Relaxed structures: P4/mmm NbRu(101) on P63/mmc AgAlO2(10-10)

5 cells of NbRu(101) on 2 of AgAlO2(10-10), with [11-1] along [1-210]; the film is strained by +4.8% and −3.4% in the plane and −0.6% along its normal. The learned potential PET-MAD placed the film on the substrate, for up to three pairs of terminations. DFT then relaxed up to 6 Å on each side of the interface, with the rest of the substrate held and the rest of the film rigid, and the same atoms of each slab alone.

The strained slab of P4/mmm NbRu(101) alone (30 Nb and 30 Ru atoms), relaxed in r2SCAN+rVV10:
60
Lattice="-5.7384 0 0 -2.8692 -12.2236 0 0 0 25.6" pbc="T T F"
Nb -6.07 -10.259 7.183
Nb -2.051 -7.812 7.18
Nb -3.77 -5.369 7.184
Nb -5.491 -2.926 7.182
Nb -1.475 -0.48 7.183
Ru -3.199 -10.258 7.392
Ru -4.935 -7.822 7.389
Ru -6.654 -5.379 7.392
Ru -2.616 -2.923 7.392
Ru -4.366 -0.492 7.393
Nb -8.071 -11.47 9.438
Ru -5.207 -11.469 9.411
Ru -6.93 -9.025 9.415
Nb -4.056 -9.025 9.435
Nb -5.775 -6.581 9.437
Ru -2.912 -6.578 9.414
Ru -4.635 -4.134 9.411
Nb -1.759 -4.136 9.438
Nb -3.481 -1.692 9.435
Ru -0.617 -1.69 9.415
Ru -3.154 -10.257 11.578
Ru -4.873 -7.812 11.577
Ru -6.594 -5.368 11.577
Ru -2.58 -2.923 11.578
Ru -4.298 -0.478 11.577
Nb -6.076 -10.215 11.76
Nb -2.058 -7.771 11.76
Nb -3.779 -5.325 11.761
Nb -5.501 -2.88 11.76
Nb -1.483 -0.436 11.76
Nb -8.469 -11.843 13.912
Ru -5.6 -11.843 13.912
Ru -7.321 -9.399 13.912
Nb -4.452 -9.399 13.912
Nb -6.174 -6.954 13.912
Ru -3.304 -6.954 13.912
Ru -5.026 -4.509 13.912
Nb -2.157 -4.509 13.912
Nb -3.878 -2.064 13.912
Ru -1.009 -2.064 13.912
Nb -6.786 -10.95 16.136
Nb -2.769 -8.505 16.136
Nb -4.491 -6.06 16.136
Nb -6.212 -3.616 16.136
Nb -2.196 -1.171 16.136
Ru -4.005 -10.929 16.299
Ru -5.727 -8.484 16.299
Ru -1.71 -6.04 16.299
Ru -3.431 -3.595 16.299
Ru -5.153 -1.15 16.299
Ru -5.976 -12.183 18.203
Ru -7.698 -9.738 18.203
Ru -3.681 -7.293 18.203
Ru -5.402 -4.849 18.203
Ru -1.386 -2.404 18.203
Nb -3.09 -12.153 18.439
Nb -4.811 -9.709 18.439
Nb -6.533 -7.264 18.439
Nb -2.516 -4.819 18.439
Nb -4.237 -2.374 18.439
